Relaxed surfaces of Cu3Al (Fm-3m)

Miller indices refer to the conventional cell with roughly a = 5.8 Å. A slab's termination, or an adsorbate's site, needn't be the most stable one. Unless it was free, the lattice is the bulk crystal's, which may come from another functional.

A (110) slab with H added as an adsorbate (Al8Cu24H), relaxed in r2SCAN with the first 16 atoms held:
33
Lattice="4.0882 5.7816 0 -4.0882 5.7816 0 0 0 20.2723" pbc="T T F"
Al 0 2.891 5.585
Al 0 8.672 5.585
Cu 0 0 5.887
Cu -2.044 4.228 5.936
Cu 2.044 4.228 5.936
Cu 0 5.782 5.887
Cu -2.044 7.335 5.936
Cu 2.044 7.335 5.936
Cu 0 1.558 7.759
Cu 0 4.223 7.759
Cu 0 7.34 7.759
Cu 0 10.005 7.759
Al -2.044 5.782 7.854
Al 2.044 5.782 7.854
Cu -2.044 2.891 8.103
Cu 2.044 2.891 8.103
Cu -0.026 0.041 9.7
Cu -0.026 5.741 9.7
Al -0.009 2.891 9.865
Al -0.01 8.672 9.94
Cu -2.078 4.427 10.018
Cu 2.031 4.435 10.023
Cu -2.058 7.128 10.023
Cu 2.01 7.136 10.018
Cu 0.018 7.072 11.845
Cu 0.018 10.273 11.845
Cu -0.002 1.411 11.915
Cu -0.002 4.371 11.915
Cu -1.964 8.672 11.9
Cu 2.036 8.672 11.962
Al -2.041 5.801 12.182
Al 2.048 5.762 12.182
H -0.488 2.891 12.729

A (110) slab with H added as an adsorbate (Al8Cu24H), relaxed in r2SCAN with the first 16 atoms held:
33
Lattice="4.0882 5.7816 0 -4.0882 5.7816 0 0 0 20.2723" pbc="T T F"
Al 0 2.891 5.585
Al 0 8.672 5.585
Cu 0 0 5.887
Cu -2.044 4.228 5.936
Cu 2.044 4.228 5.936
Cu 0 5.782 5.887
Cu -2.044 7.335 5.936
Cu 2.044 7.335 5.936
Cu 0 1.558 7.759
Cu 0 4.223 7.759
Cu 0 7.34 7.759
Cu 0 10.005 7.759
Al -2.044 5.782 7.854
Al 2.044 5.782 7.854
Cu -2.044 2.891 8.103
Cu 2.044 2.891 8.103
Cu 0 0.019 9.7
Cu 0 5.763 9.7
Al 0 2.891 9.863
Al 0 8.672 9.931
Cu -2.043 4.428 10.024
Cu 2.043 4.428 10.024
Cu -2.045 7.135 10.024
Cu 2.045 7.135 10.024
Cu 0 1.371 11.882
Cu -2.037 2.891 11.943
Cu 2.037 2.891 11.943
Cu 0 4.411 11.882
Cu 0 7.112 11.855
Cu 0 10.233 11.855
Al -2.044 5.782 12.173
Al 2.044 5.782 12.173
H 0 2.891 12.673

A (110) slab with H added as an adsorbate (Al8Cu24H), relaxed in r2SCAN with the first 16 atoms held:
33
Lattice="4.0882 5.7816 0 -4.0882 5.7816 0 0 0 20.2723" pbc="T T F"
Al 0 2.891 5.585
Al 0 8.672 5.585
Cu 0 0 5.887
Cu -2.044 4.228 5.936
Cu 2.044 4.228 5.936
Cu 0 5.782 5.887
Cu -2.044 7.335 5.936
Cu 2.044 7.335 5.936
Cu 0 1.558 7.759
Cu 0 4.223 7.759
Cu 0 7.34 7.759
Cu 0 10.005 7.759
Al -2.044 5.782 7.854
Al 2.044 5.782 7.854
Cu -2.044 2.891 8.103
Cu 2.044 2.891 8.103
Cu -0.008 5.782 9.654
Cu 4.083 5.782 9.677
Al -0.009 2.888 9.918
Al -0.009 8.675 9.918
Cu -2.047 4.445 10.018
Cu 2.023 4.443 10.026
Cu -2.047 7.118 10.018
Cu 2.023 7.12 10.026
Cu -0.043 1.383 11.868
Cu 2.012 2.874 11.899
Cu -0.035 4.444 11.852
Cu -0.035 7.119 11.852
Cu 2.012 8.689 11.899
Cu -0.043 10.181 11.868
Al -2.154 5.782 12.147
Al 2.077 5.782 12.158
H 0.365 5.782 12.894
